Relaxed crystal structures

BaCuSi2O6 (I4/mmm), relaxed in HSE06:
{"group": "I4/mmm", "cell": {"a": 7.119, "c": 11.049}, "sites": [["Ba", "4d", 0, 0.5, 0.25], ["Cu", "4e", 0, 0, 0.3752], ["Si", "8h", 0.2261, 0.2261, 0], ["O", "8i", 0.2644, 0, 0], ["O", "16m", 0.1918, 0.1918, 0.3754]]}

Ba7Cu8PdSi16O48 (Cm), relaxed in HSE06:
{"group": "Cm", "cell": {"a": 14.239, "b": 14.095, "c": 11.093, "beta": 91.26}, "sites": [["Pd", "2a", 0.0979, 0, 0.0116], ["Ba", "2a", 0.5021, 0, -0.0072], ["Ba", "4b", 0.2567, 0.2552, -0.0073], ["Ba", "2a", 0.997, 0, 0.5081], ["Ba", "2a", 0.4927, 0, 0.4987], ["Ba", "4b", 0.2557, 0.2557, 0.4999], ["Cu", "4b", 0.0022, 0.2406, 0.1257], ["Cu", "4b", 0.0038, 0.2552, 0.3668], ["Cu", "2a", 0.251, 0, 0.8726], ["Cu", "2a", 0.2473, 0, 0.6248], ["Cu", "2a", 0.7463, 0, 0.8775], ["Cu", "2a", 0.7446, 0, 0.6254], ["Si", "4b", 0.1457, 0.1078, 0.2497], ["Si", "4b", 0.3659, 0.1134, 0.2411], ["Si", "4b", 0.6412, 0.1123, 0.2448], ["Si", "4b", 0.8649, 0.1124, 0.2557], ["Si", "4b", 0.1055, 0.1353, 0.758], ["Si", "4b", 0.8823, 0.1347, 0.7453], ["Si", "4b", 0.1091, 0.3626, 0.7566], ["Si", "4b", 0.8843, 0.3629, 0.7426], ["O", "2a", 0.143, 0, 0.3059], ["O", "2a", 0.3822, 0, 0.2667], ["O", "4b", 0.2536, 0.1288, 0.2062], ["O", "2a", 0.6294, 0, 0.1995], ["O", "2a", 0.8807, 0, 0.2366], ["O", "4b", 0.7523, 0.1277, 0.2851], ["O", "4b", 0.1255, 0.2482, 0.7681], ["O", "4b", 0.867, 0.2495, 0.7379], ["O", "4b", -0.0053, 0.1141, 0.7451], ["O", "4b", -0.0036, 0.3846, 0.75], ["O", "4b", 0.0781, 0.113, 0.129], ["O", "4b", 0.1152, 0.318, 0.133], ["O", "4b", 0.926, 0.3569, 0.1255], ["O", "4b", 0.8881, 0.1719, 0.1369], ["O", "4b", 0.1171, 0.1783, 0.356], ["O", "4b", 0.0802, 0.3697, 0.3631], ["O", "4b", 0.8911, 0.333, 0.3657], ["O", "4b", 0.9245, 0.1442, 0.3749], ["O", "4b", 0.1469, 0.0925, 0.8864], ["O", "4b", 0.3408, 0.0983, 0.8659], ["O", "4b", 0.648, 0.0947, 0.882], ["O", "4b", 0.8349, 0.1006, 0.8659], ["O", "4b", 0.1533, 0.0968, 0.6383], ["O", "4b", 0.3436, 0.0954, 0.6175], ["O", "4b", 0.6514, 0.0998, 0.6328], ["O", "4b", 0.8421, 0.0942, 0.6186]]}

Ba7Cu8PdSi16O48 (P1), relaxed in HSE06:
{"group": "P1", "cell": {"a": 9.982, "b": 9.957, "c": 11.159, "alpha": 90.88, "beta": 90.89, "gamma": 89.38}, "sites": [["Pd", "1a", 0.1026, 0.0975, 0.0111], ["Ba", "1a", 0.5026, 0.5023, 0.9942], ["Ba", "1a", -0.0011, 0.5093, 0.9922], ["Ba", "1a", 0.5137, 0.0014, 0.9957], ["Ba", "1a", 0.9966, 0.9941, 0.5042], ["Ba", "1a", 0.4886, 0.4908, 0.497], ["Ba", "1a", 0.0029, 0.5097, 0.501], ["Ba", "1a", 0.517, -0.0037, 0.4983], ["Cu", "1a", 0.7631, 0.2433, 0.125], ["Cu", "1a", 0.2416, 0.7621, 0.126], ["Cu", "1a", 0.7475, 0.2596, 0.3666], ["Cu", "1a", 0.2602, 0.7488, 0.3677], ["Cu", "1a", 0.264, 0.2449, 0.8719], ["Cu", "1a", 0.2368, 0.249, 0.6285], ["Cu", "1a", 0.7385, 0.7484, 0.875], ["Cu", "1a", 0.7558, 0.7372, 0.6283], ["Si", "1a", 0.0375, 0.2551, 0.2473], ["Si", "1a", 0.2532, 0.0377, 0.2507], ["Si", "1a", 0.2533, 0.4801, 0.2404], ["Si", "1a", 0.4798, 0.2512, 0.2416], ["Si", "1a", 0.5287, 0.7543, 0.2456], ["Si", "1a", 0.7522, 0.5291, 0.2452], ["Si", "1a", 0.7542, 0.9779, 0.2557], ["Si", "1a", 0.9778, 0.7507, 0.2564], ["Si", "1a", 0.9687, 0.2361, 0.7604], ["Si", "1a", 0.2451, 0.9666, 0.761], ["Si", "1a", 0.7544, 0.0171, 0.7386], ["Si", "1a", 0.0208, 0.7385, 0.7548], ["Si", "1a", 0.7426, 0.4656, 0.7575], ["Si", "1a", 0.471, 0.7524, 0.7522], ["Si", "1a", 0.5247, 0.2464, 0.736], ["Si", "1a", 0.2452, 0.521, 0.746], ["O", "1a", 0.143, 0.1451, 0.3049], ["O", "1a", 0.3822, 0.3813, 0.2657], ["O", "1a", 0.1242, 0.3852, 0.2048], ["O", "1a", 0.3831, 0.1229, 0.2061], ["O", "1a", 0.628, 0.6296, 0.199], ["O", "1a", 0.8842, 0.8823, 0.2386], ["O", "1a", 0.6261, 0.8805, 0.2843], ["O", "1a", 0.878, 0.625, 0.2871], ["O", "1a", 0.8514, 0.3461, 0.7879], ["O", "1a", 0.396, 0.9015, 0.7448], ["O", "1a", 0.6441, 0.137, 0.718], ["O", "1a", 0.0956, 0.5891, 0.754], ["O", "1a", 0.9021, 0.0886, 0.7419], ["O", "1a", 0.1401, 0.8468, 0.7684], ["O", "1a", 0.5944, 0.3956, 0.7355], ["O", "1a", 0.3547, 0.6395, 0.7468], ["O", "1a", 0.9675, 0.1933, 0.1256], ["O", "1a", 0.1895, 0.9641, 0.1315], ["O", "1a", 0.797, 0.4347, 0.1331], ["O", "1a", 0.4319, 0.7992, 0.1357], ["O", "1a", 0.5701, 0.2817, 0.1269], ["O", "1a", 0.2847, 0.5702, 0.1258], ["O", "1a", 0.7199, 0.0596, 0.1367], ["O", "1a", 0.0589, 0.7127, 0.1377], ["O", "1a", 0.9374, 0.2968, 0.3524], ["O", "1a", 0.2938, 0.9405, 0.3587], ["O", "1a", 0.7071, 0.4502, 0.3623], ["O", "1a", 0.452, 0.7131, 0.3652], ["O", "1a", 0.5567, 0.2229, 0.3665], ["O", "1a", 0.2276, 0.5573, 0.3657], ["O", "1a", 0.7795, 0.069, 0.375], ["O", "1a", 0.0694, 0.7774, 0.375], ["O", "1a", 0.0644, 0.2378, 0.8824], ["O", "1a", 0.2484, 0.0479, 0.8911], ["O", "1a", 0.2658, 0.4344, 0.8658], ["O", "1a", 0.4542, 0.2289, 0.8636], ["O", "1a", 0.544, 0.7443, 0.8813], ["O", "1a", 0.7367, 0.5531, 0.8794], ["O", "1a", 0.7235, 0.9403, 0.8586], ["O", "1a", 0.9282, 0.7394, 0.8693], ["O", "1a", 0.045, 0.2742, 0.6406], ["O", "1a", 0.2135, 0.0585, 0.6478], ["O", "1a", 0.2548, 0.4416, 0.6199], ["O", "1a", 0.4288, 0.2316, 0.6197], ["O", "1a", 0.5615, 0.731, 0.6356], ["O", "1a", 0.7764, 0.543, 0.637], ["O", "1a", 0.748, 0.9295, 0.6158], ["O", "1a", 0.9499, 0.7543, 0.6251]]}

Ba7AgCu8Si16O48 (P1), relaxed in HSE06:
{"group": "P1", "cell": {"a": 9.973, "b": 9.95, "c": 11.229, "alpha": 90.96, "beta": 90.81, "gamma": 89.6}, "sites": [["Ag", "1a", 0.0895, 0.0859, 0.0115], ["Ba", "1a", 0.5047, 0.5027, 0.9952], ["Ba", "1a", 0.996, 0.5073, 0.9914], ["Ba", "1a", 0.5085, -0.0009, 0.9953], ["Ba", "1a", 0.9971, 0.9971, 0.5059], ["Ba", "1a", 0.4882, 0.4919, 0.4996], ["Ba", "1a", 0.0009, 0.509, 0.5019], ["Ba", "1a", 0.5164, 0.9949, 0.5008], ["Cu", "1a", 0.7552, 0.2441, 0.1282], ["Cu", "1a", 0.2431, 0.7539, 0.1289], ["Cu", "1a", 0.7469, 0.2556, 0.3674], ["Cu", "1a", 0.2552, 0.7494, 0.368], ["Cu", "1a", 0.2656, 0.2469, 0.8695], ["Cu", "1a", 0.237, 0.2489, 0.6273], ["Cu", "1a", 0.7392, 0.7505, 0.8738], ["Cu", "1a", 0.7591, 0.7403, 0.6284], ["Si", "1a", 0.0315, 0.2525, 0.2485], ["Si", "1a", 0.2509, 0.0321, 0.2516], ["Si", "1a", 0.2506, 0.476, 0.2434], ["Si", "1a", 0.4754, 0.2496, 0.2452], ["Si", "1a", 0.5266, 0.7516, 0.2483], ["Si", "1a", 0.7501, 0.5271, 0.2481], ["Si", "1a", 0.7513, 0.9748, 0.2537], ["Si", "1a", 0.9745, 0.7494, 0.2541], ["Si", "1a", 0.9706, 0.239, 0.7584], ["Si", "1a", 0.2494, 0.9683, 0.7575], ["Si", "1a", 0.755, 0.0199, 0.7404], ["Si", "1a", 0.0233, 0.7407, 0.7555], ["Si", "1a", 0.7441, 0.4685, 0.7569], ["Si", "1a", 0.4729, 0.7528, 0.7485], ["Si", "1a", 0.5263, 0.2489, 0.7374], ["Si", "1a", 0.2459, 0.5225, 0.7445], ["O", "1a", 0.1334, 0.1355, 0.2989], ["O", "1a", 0.3777, 0.3778, 0.2775], ["O", "1a", 0.1236, 0.3785, 0.2051], ["O", "1a", 0.3769, 0.1231, 0.2065], ["O", "1a", 0.6258, 0.6269, 0.2037], ["O", "1a", 0.8775, 0.8766, 0.2262], ["O", "1a", 0.6236, 0.8782, 0.2877], ["O", "1a", 0.8762, 0.6234, 0.2896], ["O", "1a", 0.8534, 0.3494, 0.7842], ["O", "1a", 0.4, 0.9025, 0.7409], ["O", "1a", 0.646, 0.1402, 0.7177], ["O", "1a", 0.0964, 0.5905, 0.7568], ["O", "1a", 0.9035, 0.0904, 0.7482], ["O", "1a", 0.144, 0.8484, 0.7685], ["O", "1a", 0.5955, 0.3987, 0.7365], ["O", "1a", 0.3551, 0.6413, 0.7377], ["O", "1a", 0.9536, 0.1973, 0.1284], ["O", "1a", 0.195, 0.9512, 0.1334], ["O", "1a", 0.7931, 0.4348, 0.1346], ["O", "1a", 0.4329, 0.794, 0.1364], ["O", "1a", 0.5631, 0.2847, 0.1305], ["O", "1a", 0.2868, 0.5625, 0.1284], ["O", "1a", 0.7109, 0.0592, 0.1382], ["O", "1a", 0.0587, 0.7057, 0.1389], ["O", "1a", 0.937, 0.2961, 0.3565], ["O", "1a", 0.2938, 0.9408, 0.362], ["O", "1a", 0.7056, 0.4463, 0.3639], ["O", "1a", 0.4469, 0.7109, 0.366], ["O", "1a", 0.5563, 0.216, 0.3662], ["O", "1a", 0.2186, 0.5583, 0.3644], ["O", "1a", 0.7836, 0.0648, 0.3717], ["O", "1a", 0.0646, 0.7841, 0.3712], ["O", "1a", 0.068, 0.246, 0.8775], ["O", "1a", 0.2526, 0.0514, 0.885], ["O", "1a", 0.2719, 0.4374, 0.8634], ["O", "1a", 0.4572, 0.2307, 0.8648], ["O", "1a", 0.5435, 0.7422, 0.8776], ["O", "1a", 0.7404, 0.5551, 0.879], ["O", "1a", 0.7207, 0.9425, 0.8588], ["O", "1a", 0.9297, 0.7453, 0.8689], ["O", "1a", 0.0436, 0.2698, 0.6356], ["O", "1a", 0.2173, 0.0575, 0.6433], ["O", "1a", 0.251, 0.4415, 0.6194], ["O", "1a", 0.4297, 0.2347, 0.6221], ["O", "1a", 0.5652, 0.7331, 0.6334], ["O", "1a", 0.7769, 0.5462, 0.637], ["O", "1a", 0.7514, 0.9328, 0.6177], ["O", "1a", 0.9534, 0.7558, 0.626]]}

Ba7Cu8ZnSi16O48 (P1), relaxed in HSE06:
{"group": "P1", "cell": {"a": 9.961, "b": 9.942, "c": 11.162, "alpha": 90.55, "beta": 91.26, "gamma": 89.57}, "sites": [["Zn", "1a", 0.0811, 0.0793, 0.0155], ["Ba", "1a", 0.5034, 0.5088, 0.9922], ["Ba", "1a", 0.002, 0.5094, 0.9918], ["Ba", "1a", 0.511, 0.0024, 0.9948], ["Ba", "1a", 1.0019, 0.9935, 0.5084], ["Ba", "1a", 0.4941, 0.4899, 0.4976], ["Ba", "1a", 0.0015, 0.5097, 0.5019], ["Ba", "1a", 0.5132, 0.0001, 0.5011], ["Cu", "1a", 0.7601, 0.2454, 0.1253], ["Cu", "1a", 0.2426, 0.7607, 0.126], ["Cu", "1a", 0.7499, 0.2563, 0.3665], ["Cu", "1a", 0.259, 0.7473, 0.3668], ["Cu", "1a", 0.2554, 0.2367, 0.872], ["Cu", "1a", 0.2439, 0.2599, 0.629], ["Cu", "1a", 0.7498, 0.7598, 0.8771], ["Cu", "1a", 0.7479, 0.7334, 0.6292], ["Si", "1a", 0.0354, 0.2527, 0.2468], ["Si", "1a", 0.2527, 0.0353, 0.2483], ["Si", "1a", 0.2525, 0.4781, 0.2403], ["Si", "1a", 0.4789, 0.2517, 0.2404], ["Si", "1a", 0.5286, 0.7531, 0.2464], ["Si", "1a", 0.7529, 0.5284, 0.2447], ["Si", "1a", 0.7532, 0.9768, 0.2571], ["Si", "1a", 0.977, 0.7512, 0.2555], ["Si", "1a", 0.9715, 0.2388, 0.7622], ["Si", "1a", 0.2494, 0.9707, 0.7547], ["Si", "1a", 0.7544, 0.0215, 0.7407], ["Si", "1a", 0.022, 0.7432, 0.7501], ["Si", "1a", 0.7448, 0.4685, 0.7605], ["Si", "1a", 0.4725, 0.7526, 0.7572], ["Si", "1a", 0.5246, 0.2502, 0.7394], ["Si", "1a", 0.2448, 0.5237, 0.7529], ["O", "1a", 0.1401, 0.1396, 0.3022], ["O", "1a", 0.3821, 0.3809, 0.2703], ["O", "1a", 0.1255, 0.3801, 0.2018], ["O", "1a", 0.3795, 0.1253, 0.2027], ["O", "1a", 0.6284, 0.6295, 0.1997], ["O", "1a", 0.8809, 0.8804, 0.2313], ["O", "1a", 0.6254, 0.8791, 0.2883], ["O", "1a", 0.8789, 0.6243, 0.288], ["O", "1a", 0.8543, 0.349, 0.7891], ["O", "1a", 0.3998, 0.902, 0.7445], ["O", "1a", 0.6441, 0.1416, 0.7194], ["O", "1a", 0.0952, 0.5935, 0.757], ["O", "1a", 0.9026, 0.093, 0.7333], ["O", "1a", 0.1413, 0.852, 0.7388], ["O", "1a", 0.5943, 0.3992, 0.7547], ["O", "1a", 0.3553, 0.6413, 0.7733], ["O", "1a", 0.9627, 0.1928, 0.1255], ["O", "1a", 0.1905, 0.963, 0.1278], ["O", "1a", 0.7968, 0.4364, 0.1316], ["O", "1a", 0.4331, 0.798, 0.1347], ["O", "1a", 0.5669, 0.2863, 0.1254], ["O", "1a", 0.2847, 0.5681, 0.1252], ["O", "1a", 0.7142, 0.0618, 0.1403], ["O", "1a", 0.0591, 0.7127, 0.138], ["O", "1a", 0.9399, 0.2962, 0.354], ["O", "1a", 0.2968, 0.9388, 0.3564], ["O", "1a", 0.7088, 0.4467, 0.3608], ["O", "1a", 0.45, 0.7087, 0.3638], ["O", "1a", 0.5589, 0.2174, 0.3632], ["O", "1a", 0.2214, 0.5563, 0.3633], ["O", "1a", 0.7851, 0.0653, 0.3766], ["O", "1a", 0.0684, 0.7814, 0.3741], ["O", "1a", 0.0598, 0.2292, 0.8874], ["O", "1a", 0.2391, 0.0411, 0.8868], ["O", "1a", 0.2576, 0.4278, 0.8681], ["O", "1a", 0.4462, 0.222, 0.8606], ["O", "1a", 0.5558, 0.7522, 0.8822], ["O", "1a", 0.7508, 0.5637, 0.8774], ["O", "1a", 0.7326, 0.9529, 0.8668], ["O", "1a", 0.9406, 0.7592, 0.8703], ["O", "1a", 0.0522, 0.2813, 0.6459], ["O", "1a", 0.2284, 0.0681, 0.642], ["O", "1a", 0.2605, 0.4544, 0.6234], ["O", "1a", 0.4362, 0.2461, 0.6171], ["O", "1a", 0.5535, 0.7223, 0.6371], ["O", "1a", 0.7676, 0.5377, 0.6333], ["O", "1a", 0.7396, 0.9267, 0.6233], ["O", "1a", 0.9407, 0.7484, 0.6236]]}

Ba7Cu8AuSi16O48 (P1), relaxed in HSE06:
{"group": "P1", "cell": {"a": 9.978, "b": 9.953, "c": 11.235, "alpha": 91, "beta": 90.76, "gamma": 89.56}, "sites": [["Au", "1a", 0.0949, 0.0918, 0.0138], ["Ba", "1a", 0.5045, 0.5026, 0.9958], ["Ba", "1a", 0.9953, 0.5082, 0.9914], ["Ba", "1a", 0.5095, -0.0008, 0.9956], ["Ba", "1a", 0.9964, 0.9968, 0.5057], ["Ba", "1a", 0.4877, 0.4921, 0.4994], ["Ba", "1a", 0.0011, 0.5091, 0.5018], ["Ba", "1a", 0.5171, 0.9947, 0.5006], ["Cu", "1a", 0.7553, 0.244, 0.1282], ["Cu", "1a", 0.2431, 0.7541, 0.1289], ["Cu", "1a", 0.7467, 0.2562, 0.3675], ["Cu", "1a", 0.2556, 0.7496, 0.3681], ["Cu", "1a", 0.267, 0.248, 0.8691], ["Cu", "1a", 0.2358, 0.248, 0.6273], ["Cu", "1a", 0.7376, 0.7494, 0.8731], ["Cu", "1a", 0.7597, 0.7404, 0.6284], ["Si", "1a", 0.0325, 0.2529, 0.2495], ["Si", "1a", 0.2514, 0.033, 0.2528], ["Si", "1a", 0.2508, 0.4765, 0.2436], ["Si", "1a", 0.4757, 0.2499, 0.2456], ["Si", "1a", 0.5267, 0.7518, 0.2481], ["Si", "1a", 0.7503, 0.5273, 0.2481], ["Si", "1a", 0.7514, 0.975, 0.2538], ["Si", "1a", 0.9747, 0.7494, 0.2543], ["Si", "1a", 0.9698, 0.2391, 0.7576], ["Si", "1a", 0.248, 0.9675, 0.7582], ["Si", "1a", 0.7551, 0.0194, 0.7398], ["Si", "1a", 0.023, 0.7398, 0.7558], ["Si", "1a", 0.7432, 0.4681, 0.7564], ["Si", "1a", 0.4723, 0.753, 0.7479], ["Si", "1a", 0.5261, 0.248, 0.7368], ["Si", "1a", 0.2464, 0.5223, 0.7437], ["O", "1a", 0.1346, 0.1369, 0.301], ["O", "1a", 0.3777, 0.378, 0.2771], ["O", "1a", 0.1233, 0.3795, 0.2061], ["O", "1a", 0.378, 0.1227, 0.2077], ["O", "1a", 0.6262, 0.6272, 0.2034], ["O", "1a", 0.8776, 0.8767, 0.2274], ["O", "1a", 0.6234, 0.8786, 0.2871], ["O", "1a", 0.8765, 0.6233, 0.2894], ["O", "1a", 0.8527, 0.3493, 0.7842], ["O", "1a", 0.3987, 0.9024, 0.7406], ["O", "1a", 0.6457, 0.1393, 0.7171], ["O", "1a", 0.0969, 0.5899, 0.7567], ["O", "1a", 0.9031, 0.0906, 0.748], ["O", "1a", 0.1432, 0.8476, 0.771], ["O", "1a", 0.5953, 0.3977, 0.7342], ["O", "1a", 0.3551, 0.6412, 0.7348], ["O", "1a", 0.9554, 0.1965, 0.1293], ["O", "1a", 0.1947, 0.9523, 0.1347], ["O", "1a", 0.7933, 0.4346, 0.1348], ["O", "1a", 0.4328, 0.794, 0.1365], ["O", "1a", 0.5632, 0.2844, 0.1308], ["O", "1a", 0.2866, 0.5625, 0.1285], ["O", "1a", 0.7117, 0.0592, 0.1381], ["O", "1a", 0.0588, 0.7062, 0.1388], ["O", "1a", 0.9365, 0.2963, 0.3564], ["O", "1a", 0.2938, 0.9408, 0.3627], ["O", "1a", 0.7055, 0.4469, 0.3638], ["O", "1a", 0.4473, 0.7112, 0.3659], ["O", "1a", 0.5562, 0.2172, 0.3668], ["O", "1a", 0.2194, 0.5587, 0.3647], ["O", "1a", 0.7828, 0.0653, 0.3718], ["O", "1a", 0.0648, 0.7838, 0.3713], ["O", "1a", 0.0685, 0.2474, 0.876], ["O", "1a", 0.2532, 0.0514, 0.8857], ["O", "1a", 0.2737, 0.4382, 0.8628], ["O", "1a", 0.4582, 0.2309, 0.8648], ["O", "1a", 0.5419, 0.7421, 0.8773], ["O", "1a", 0.738, 0.554, 0.8788], ["O", "1a", 0.7202, 0.9413, 0.8576], ["O", "1a", 0.928, 0.7423, 0.8683], ["O", "1a", 0.0425, 0.27, 0.6347], ["O", "1a", 0.2144, 0.057, 0.6448], ["O", "1a", 0.2508, 0.4404, 0.619], ["O", "1a", 0.4284, 0.2328, 0.6225], ["O", "1a", 0.5657, 0.7342, 0.6334], ["O", "1a", 0.7772, 0.5465, 0.6373], ["O", "1a", 0.7523, 0.9327, 0.617], ["O", "1a", 0.9542, 0.7557, 0.6261]]}

Ba7Cu8PtSi16O48 (P1), relaxed in HSE06:
{"group": "P1", "cell": {"a": 12.479, "b": 9.993, "c": 11.189, "alpha": 90.41, "beta": 63.86, "gamma": 65.99}, "sites": [["Pt", "1a", 0.0991, 0.0555, 0.9661], ["Ba", "1a", 0.0059, 0.5142, 0.9845], ["Ba", "1a", 0.5137, 0.2332, 0.7382], ["Ba", "1a", 0.5087, 0.751, 0.7501], ["Ba", "1a", 0.5094, 0.7438, 0.2435], ["Ba", "1a", 0.4881, 0.2507, 0.2488], ["Ba", "1a", -0.0051, 0.5124, 0.5003], ["Ba", "1a", 0.0064, -0.0077, 0.5013], ["Cu", "1a", 0.7556, 0.364, 0.2485], ["Cu", "1a", 0.2387, 0.6418, 0.0044], ["Cu", "1a", 0.7517, 0.3754, 0.4922], ["Cu", "1a", 0.2514, 0.6243, 0.2407], ["Cu", "1a", 0.7582, 0.8707, 0.7497], ["Cu", "1a", 0.2513, 0.124, 0.5099], ["Cu", "1a", 0.7387, 0.8831, 1.0029], ["Cu", "1a", 0.2632, 0.1192, 0.744], ["Si", "1a", 0.0352, 0.2394, 0.2309], ["Si", "1a", 0.2453, 0.9142, 0.1302], ["Si", "1a", 0.2497, 0.3556, 0.1119], ["Si", "1a", 0.4727, 0.0104, 0.0083], ["Si", "1a", 0.534, 0.9825, 0.4783], ["Si", "1a", 0.7558, 0.6433, 0.3693], ["Si", "1a", 0.7534, 0.0983, 0.3695], ["Si", "1a", 0.9731, 0.7621, 0.2632], ["Si", "1a", 0.0241, 0.7449, 0.7397], ["Si", "1a", 0.2528, 0.4011, 0.6183], ["Si", "1a", 0.2509, 0.8455, 0.6392], ["Si", "1a", 0.4781, 0.507, 0.5159], ["Si", "1a", 0.5196, 0.4957, 0.9845], ["Si", "1a", 0.7362, 0.1595, 0.8729], ["Si", "1a", 0.7561, 0.5956, 0.8816], ["Si", "1a", 0.9712, 0.2542, 0.7793], ["O", "1a", 0.141, 0.0784, 0.2365], ["O", "1a", 0.3762, 0.19, 0.0725], ["O", "1a", 0.119, 0.3281, 0.1432], ["O", "1a", 0.3801, 0.926, 0.0215], ["O", "1a", 0.6301, 0.806, 0.3923], ["O", "1a", 0.8755, 0.935, 0.2794], ["O", "1a", 0.6262, 0.0649, 0.4686], ["O", "1a", 0.8799, 0.6793, 0.345], ["O", "1a", 0.1307, 0.5672, 0.7097], ["O", "1a", 0.3718, 0.6795, 0.6075], ["O", "1a", 0.113, 0.8363, 0.6785], ["O", "1a", 0.3875, 0.4212, 0.5236], ["O", "1a", 0.6071, 0.3203, 0.8968], ["O", "1a", 0.8977, 0.4381, 0.8062], ["O", "1a", 0.6285, 0.5594, 0.9563], ["O", "1a", 0.8579, 0.1992, 0.8462], ["O", "1a", 0.9623, 0.2092, 0.1505], ["O", "1a", 0.1809, 0.8759, 0.0434], ["O", "1a", 0.7977, 0.5307, 0.2348], ["O", "1a", 0.4236, 0.594, 0.9249], ["O", "1a", 0.563, 0.5086, 0.3589], ["O", "1a", 0.2863, 0.4269, 0.9796], ["O", "1a", 0.7078, 0.2064, 0.2779], ["O", "1a", 0.0593, 0.6794, 0.1046], ["O", "1a", 0.9383, 0.3278, 0.3877], ["O", "1a", 0.2792, 0.8013, 0.2238], ["O", "1a", 0.7136, 0.5861, 0.5095], ["O", "1a", 0.445, 0.5019, 0.1454], ["O", "1a", 0.5625, 0.4326, 0.5931], ["O", "1a", 0.2236, 0.4463, 0.2496], ["O", "1a", 0.7909, 0.1658, 0.4688], ["O", "1a", 0.0596, 0.75, 0.3392], ["O", "1a", 0.9515, 0.76, 0.6478], ["O", "1a", 0.2188, 0.3329, 0.5166], ["O", "1a", 0.7725, 0.0572, 0.7353], ["O", "1a", 0.4422, 0.0598, 0.4092], ["O", "1a", 0.5652, -0.0184, 0.8458], ["O", "1a", 0.2879, 0.9152, 0.5067], ["O", "1a", 0.7453, 0.6819, 0.7634], ["O", "1a", 0.0612, 0.1851, 0.6179], ["O", "1a", 0.9293, 0.7973, 0.9003], ["O", "1a", 0.2728, 0.3031, 0.7278], ["O", "1a", 0.6965, 0.092, 0.0054], ["O", "1a", 0.4522, -0.0064, 0.6402], ["O", "1a", 0.5455, 0.9502, 0.0983], ["O", "1a", 0.2385, 0.9366, 0.7718], ["O", "1a", 0.759, 0.6786, 1.0028], ["O", "1a", 0.0584, 0.2193, 0.8618]]}

Ba7Cu8IrSi16O48 (P1), relaxed in HSE06:
{"group": "P1", "cell": {"a": 12.497, "b": 9.994, "c": 11.18, "alpha": 90.32, "beta": 63.79, "gamma": 65.92}, "sites": [["Ir", "1a", 0.0977, 0.0555, 0.9685], ["Ba", "1a", 0.0062, 0.5143, 0.984], ["Ba", "1a", 0.5133, 0.2328, 0.7385], ["Ba", "1a", 0.5093, 0.751, 0.7501], ["Ba", "1a", 0.5091, 0.7438, 0.2433], ["Ba", "1a", 0.4881, 0.2511, 0.2489], ["Ba", "1a", -0.0045, 0.5122, 0.4995], ["Ba", "1a", 0.0064, -0.0076, 0.5011], ["Cu", "1a", 0.7548, 0.3644, 0.2491], ["Cu", "1a", 0.239, 0.642, 0.004], ["Cu", "1a", 0.7516, 0.3753, 0.4925], ["Cu", "1a", 0.2513, 0.6246, 0.2408], ["Cu", "1a", 0.7587, 0.8702, 0.7491], ["Cu", "1a", 0.2521, 0.1241, 0.5104], ["Cu", "1a", 0.7387, 0.8834, 1.0029], ["Cu", "1a", 0.2629, 0.1186, 0.7475], ["Si", "1a", 0.0358, 0.2402, 0.2303], ["Si", "1a", 0.2459, 0.9151, 0.13], ["Si", "1a", 0.25, 0.3559, 0.1118], ["Si", "1a", 0.4733, 0.01, 0.0085], ["Si", "1a", 0.5339, 0.9822, 0.4787], ["Si", "1a", 0.7556, 0.6432, 0.3689], ["Si", "1a", 0.7532, 0.0982, 0.37], ["Si", "1a", 0.973, 0.762, 0.2629], ["Si", "1a", 0.0243, 0.745, 0.7391], ["Si", "1a", 0.2527, 0.4009, 0.6189], ["Si", "1a", 0.2505, 0.8457, 0.6395], ["Si", "1a", 0.4776, 0.5072, 0.5171], ["Si", "1a", 0.5196, 0.496, 0.9845], ["Si", "1a", 0.7357, 0.1597, 0.8726], ["Si", "1a", 0.7568, 0.5951, 0.881], ["Si", "1a", 0.9712, 0.2537, 0.7792], ["O", "1a", 0.1414, 0.0792, 0.2363], ["O", "1a", 0.3754, 0.1895, 0.072], ["O", "1a", 0.1178, 0.3312, 0.1449], ["O", "1a", 0.3825, 0.9234, 0.0223], ["O", "1a", 0.6298, 0.8059, 0.3921], ["O", "1a", 0.8761, 0.9353, 0.2791], ["O", "1a", 0.6266, 0.0638, 0.469], ["O", "1a", 0.8797, 0.6793, 0.344], ["O", "1a", 0.1309, 0.5674, 0.7097], ["O", "1a", 0.3707, 0.6795, 0.6092], ["O", "1a", 0.1131, 0.8363, 0.6771], ["O", "1a", 0.388, 0.4202, 0.525], ["O", "1a", 0.6057, 0.3205, 0.8974], ["O", "1a", 0.8987, 0.4377, 0.8065], ["O", "1a", 0.6295, 0.5585, 0.9549], ["O", "1a", 0.8568, 0.2004, 0.8442], ["O", "1a", 0.963, 0.2097, 0.1496], ["O", "1a", 0.182, 0.8774, 0.0416], ["O", "1a", 0.7975, 0.5304, 0.2345], ["O", "1a", 0.4232, 0.5952, 0.9255], ["O", "1a", 0.5621, 0.5093, 0.3599], ["O", "1a", 0.2867, 0.4271, 0.9792], ["O", "1a", 0.7076, 0.2066, 0.2784], ["O", "1a", 0.0596, 0.6802, 0.1039], ["O", "1a", 0.9382, 0.3273, 0.3876], ["O", "1a", 0.2769, 0.8026, 0.2251], ["O", "1a", 0.7138, 0.586, 0.5093], ["O", "1a", 0.4452, 0.5034, 0.1459], ["O", "1a", 0.5624, 0.433, 0.594], ["O", "1a", 0.2254, 0.4457, 0.249], ["O", "1a", 0.7906, 0.1658, 0.4692], ["O", "1a", 0.0592, 0.7491, 0.3393], ["O", "1a", 0.952, 0.7598, 0.647], ["O", "1a", 0.2191, 0.3332, 0.5166], ["O", "1a", 0.7718, 0.0572, 0.7351], ["O", "1a", 0.4425, 0.0607, 0.4096], ["O", "1a", 0.5658, -0.0192, 0.8458], ["O", "1a", 0.2892, 0.915, 0.5069], ["O", "1a", 0.7466, 0.6809, 0.7621], ["O", "1a", 0.0624, 0.1844, 0.6178], ["O", "1a", 0.9291, 0.7972, 0.8999], ["O", "1a", 0.2713, 0.3032, 0.7293], ["O", "1a", 0.6969, 0.0923, 0.0053], ["O", "1a", 0.452, -0.007, 0.6407], ["O", "1a", 0.5455, 0.9516, 0.0992], ["O", "1a", 0.2361, 0.9365, 0.7737], ["O", "1a", 0.7585, 0.6789, 1.0026], ["O", "1a", 0.0564, 0.2179, 0.8639]]}
